Relaxed point defects in AlN3Be3 (P63/mmc)

Each is one defect in a periodic cell, named by the atoms that it adds and removes. Nearby atoms may have rearranged, and its site needn't be the most stable one. Unless it was free, the lattice is the bulk crystal's, which may come from another functional.

One interstitial H atom (Al6Be18HN18, net moment 1 μB), relaxed in r2SCAN with the lattice free:
43
Lattice="-4.2684 -2.4643 0 4.2684 -2.4643 0 -0.0001 -0.0001 14.5275" pbc="T T T"
Al -0.008 -4.911 0.019
Al -1.431 -2.447 0.012
Al 1.414 -2.447 0.012
N -2.857 -3.267 1.209
N -0.008 -3.271 1.209
N 2.84 -3.267 1.209
Be -1.431 -4.09 1.953
Be 1.414 -4.09 1.953
Be -0.008 -1.625 1.953
N -1.431 -4.09 3.627
N 1.415 -4.09 3.627
Be -2.854 -3.268 3.608
Be -0.008 -3.269 3.609
Be 2.837 -3.268 3.609
N -0.008 -1.626 3.627
Be -1.431 -4.09 5.293
Be 1.414 -4.09 5.293
Be -0.008 -1.626 5.294
N -2.854 -3.269 6.06
N -0.008 -3.268 6.06
N 2.837 -3.269 6.06
Al -0.008 -4.911 7.234
Al -1.431 -2.447 7.233
Al 1.414 -2.447 7.233
N -1.43 -4.09 8.427
N 1.413 -4.09 8.427
N -0.008 -1.625 8.427
Be -2.851 -3.27 9.172
Be -0.008 -3.265 9.172
Be 2.834 -3.27 9.172
Be -1.43 -4.091 10.83
Be 1.413 -4.091 10.83
Be -0.008 -1.624 10.83
N -2.839 -3.277 10.851
N -0.008 -3.252 10.851
N 2.822 -3.277 10.851
H -0.009 -4.912 12.026
Be -2.866 -3.262 12.577
Be -0.008 -3.282 12.577
Be 2.849 -3.262 12.577
N -1.454 -4.077 13.373
N 1.437 -4.077 13.373
N -0.008 -1.652 13.373
